Relaxed structures from a DFT study of the aqueous equilibrium [Hf(OH)2(H2O)6]²⁺ + C2H2O4 ⇌ [Hf(C2O4)(H2O)6]²⁺ + 2 H2O; ligand, in any protonation state: oxalate

They can include metastable forms and fragments. Learned potentials proposed many of the starting structures.

A dissolved species (2 C, 12 H, 1 Hf and 10 O atoms, charge +2, singlet), relaxed in B3LYP-D4 in a continuum of water:
25
pbc="F F F"
Hf 0.108 -0.082 0.015
O -1.999 -0.303 0.024
C -2.778 0.514 -0.619
O -3.996 0.464 -0.651
C -1.973 1.61 -1.377
O -0.696 1.482 -1.202
O -2.524 2.47 -2.045
O -0.146 1.586 1.488
O 2.042 -1.085 0.633
O -0.186 -0.894 2.111
O 0.789 -0.684 -2.015
O 1.798 1.357 -0.512
O -0.314 -2.286 -0.315
H 1.396 -0.125 -2.529
H 2.34 -1.102 1.558
H 0.346 -2.947 -0.045
H -0.059 -1.847 2.256
H 0.265 1.544 2.369
H 1.52 2.243 -0.802
H -1.183 -2.613 -0.028
H -1.012 -0.655 2.568
H 0.95 -1.611 -2.257
H 2.835 -1.017 0.076
H 2.518 1.481 0.13
H -0.04 2.498 1.167

A dissolved species (2 C, 10 H, 1 Hf and 9 O atoms, charge +2, singlet), relaxed in B3LYP-D4 in a continuum of water:
22
pbc="F F F"
Hf -0.048 -0.059 0.111
O 1.678 -0.042 -3.685
C 1.056 0.168 -2.661
O 1.064 -0.579 -1.593
C 0.128 1.409 -2.49
O -0.412 1.447 -1.304
O -0.042 2.222 -3.378
O -2.196 -0.345 -0.169
O -0.331 1.799 1.275
O -0.037 -2.259 0.053
O -0.54 -0.767 2.19
O 1.969 0.125 0.921
H -2.778 0.366 -0.488
H -2.731 -0.967 0.355
H -0.175 2.663 0.855
H -0.105 1.877 2.218
H 0.146 -2.747 -0.769
H -0.542 -2.835 0.651
H -1.145 -0.283 2.778
H 0.136 -1.189 2.748
H 2.171 0.332 1.849
H 2.733 -0.337 0.534

A dissolved species (2 C, 14 H, 1 Hf and 11 O atoms, charge +2, singlet), relaxed in B3LYP-D4 in a continuum of water:
28
pbc="F F F"
Hf 0.058 -0.066 0.015
O -1.278 1.135 -1.165
C -1.383 2.407 -0.959
O -2.152 3.165 -1.534
C -0.398 2.922 0.133
O 0.323 1.975 0.639
O -0.349 4.104 0.443
O -0.339 -0.985 -2.119
O 2.211 0.312 0.857
O 1.37 -1.921 -0.243
O -1.733 0.599 1.418
O 1.474 0.758 -1.571
O -1.54 -1.686 0.112
O 0.266 -0.957 2.117
H -1.144 -0.681 -2.57
H -0.207 -1.92 -2.345
H 2.262 1.076 1.456
H 2.712 -0.409 1.272
H 2.052 -1.897 -0.937
H 0.907 -2.771 -0.343
H -2.438 -0.036 1.626
H -1.501 1.035 2.255
H 1.439 0.308 -2.432
H 2.407 0.828 -1.307
H -1.742 -2.246 -0.654
H -1.721 -2.213 0.908
H 0.948 -1.632 2.275
H -0.505 -1.205 2.653

A dissolved species (2 C, 14 H, 1 Hf and 11 O atoms, charge +2, singlet), relaxed in B3LYP-D4 in a continuum of water:
28
pbc="F F F"
Hf 0.176 -0.637 -0.322
O -0.142 0.904 1.133
C -0.939 1.863 1.401
O -1.978 2.148 0.802
C -0.541 2.753 2.609
O -1.218 3.692 2.96
O 0.588 2.368 3.18
O 1.106 -2.016 0.778
O 2.148 0.509 0.025
O -1.969 0.072 -0.84
O -0.794 -2.125 -1.715
O -1.383 -1.586 1.065
O 0.357 1.005 -1.883
O 1.758 -1.343 -1.836
H 0.798 2.952 3.936
H 2.069 -2.104 0.758
H 2.218 0.927 0.9
H 2.97 0.011 -0.117
H -2.168 0.926 -0.367
H -2.23 0.179 -1.768
H -1.705 -2.409 -1.523
H -0.3 -2.923 -1.968
H -1.163 -2.471 1.399
H -2.306 -1.608 0.76
H 1.234 1.287 -2.191
H -0.249 1.075 -2.639
H 2.058 -2.264 -1.755
H 1.603 -1.183 -2.782

A dissolved species with 12 outer waters (2 C, 36 H, 1 Hf and 22 O atoms, charge +2, singlet), relaxed in B3LYP-D4 in a continuum of water:
61
pbc="F F F"
Hf -0.56 0.621 -0.381
O -2.715 0.254 -0.628
C -3.473 1.102 -1.236
O -4.669 0.964 -1.464
C -2.698 2.375 -1.673
O -1.453 2.33 -1.336
O -3.25 3.292 -2.27
O 0.386 2.343 0.68
O 1.448 -0.23 0.265
O -1.344 0.716 1.666
O -0.547 -0.51 -2.257
O 0.999 1.476 -1.861
O -0.853 -1.553 0.165
H -0.732 -0.005 -3.103
H 1.606 -0.302 1.269
H -0.464 -1.874 1.018
H -0.799 1.07 2.413
H 0.596 2.297 1.645
H 1.463 2.322 -1.624
H -1.785 -1.903 0.159
H -1.991 0.043 2.039
H -0.936 -1.417 -2.358
H 1.599 -1.125 -0.081
H 1.691 0.847 -2.12
H 1.036 2.945 0.229
O -3.946 -3.913 -1.829
H -3.075 -3.69 -2.228
H -3.906 -4.864 -1.645
O 2.076 3.698 -0.846
H 3.042 3.634 -0.604
H 1.914 4.596 -1.172
O 4.607 -0.673 2.539
H 4.587 -0.289 1.631
H 5.014 -1.547 2.436
O -3.455 -2.218 0.25
H -3.724 -2.889 -0.425
H -3.539 -1.343 -0.187
O -1.458 -3.017 -2.75
H -1.371 -3.138 -3.71
H -0.797 -3.618 -2.368
O 1.918 -0.513 2.803
H 1.425 -1.354 2.922
H 2.891 -0.702 2.83
O -3.095 -0.974 2.685
H -3.308 -1.602 1.96
H -2.746 -1.519 3.407
O 4.625 3.249 -0.189
H 4.878 3.596 0.68
H 4.541 2.272 -0.066
O 0.099 -2.559 2.534
H 0.373 -3.487 2.458
H -0.63 -2.566 3.175
O 0.539 1.723 3.27
H 0.556 2.185 4.121
H 1.145 0.944 3.324
O -1.098 0.813 -4.484
H -2.042 1.039 -4.509
H -0.643 1.671 -4.485
O 4.209 0.537 0.045
H 4.596 0.065 -0.709
H 3.244 0.378 -0.022

A dissolved species with 12 outer waters (2 C, 36 H, 1 Hf and 22 O atoms, charge +2, singlet), relaxed in B3LYP-D4 in a continuum of water:
61
pbc="F F F"
Hf 0 0.367 -0.331
O -2.166 0.214 -0.353
C -2.899 0.941 -1.109
O -4.129 0.907 -1.161
C -2.061 1.91 -1.987
O -0.799 1.732 -1.844
O -2.595 2.752 -2.71
O -0.464 2.174 0.901
O 1.785 -0.596 0.569
O -0.502 -0.258 1.773
O 0.944 -0.336 -2.228
O 1.651 1.822 -0.817
O -0.526 -1.76 -0.613
H 1.526 0.331 -2.626
H 2.164 -0.138 1.372
H 0.133 -2.5 -0.608
H -0.224 -1.156 2.009
H -0.067 2.215 1.811
H 1.407 2.779 -0.777
H -1.328 -2.108 -0.131
H -1.442 -0.141 2.12
H 1.391 -1.226 -2.358
H 2.569 -0.842 0.007
H 2.582 1.719 -0.463
H -0.239 3.036 0.463
O 2.881 0.799 2.554
H 3.27 0.34 3.313
H 2.165 1.374 2.916
O 0.728 2.34 3.32
H 0.92 3.253 3.589
H 0.209 1.965 4.051
O 0.895 -4.051 -0.691
H 1.353 -4.346 0.111
H 0.039 -4.554 -0.728
O -1.618 -5.051 -0.822
H -2.096 -4.363 -0.307
H -1.837 -5.891 -0.392
O 4.122 1.487 0.11
H 4.275 0.605 -0.28
H 3.878 1.303 1.042
O 3.96 -1.24 -0.877
H 3.518 -1.778 -1.574
H 4.539 -1.857 -0.404
O -0.934 5.002 -2.688
H -1.515 4.22 -2.832
H -0.379 5.051 -3.481
O -2.607 -2.876 0.649
H -2.381 -2.994 1.585
H -3.399 -2.284 0.65
O -4.647 -1.036 0.788
H -4.609 -0.367 0.063
H -5.584 -1.242 0.925
O 2.25 -2.609 -2.531
H 2.327 -2.986 -3.42
H 1.795 -3.283 -1.969
O 0.499 4.257 -0.51
H 0.895 5.037 -0.096
H -0.002 4.579 -1.308
O -2.936 0.063 2.694
H -3.077 -0.364 3.553
H -3.603 -0.341 2.088
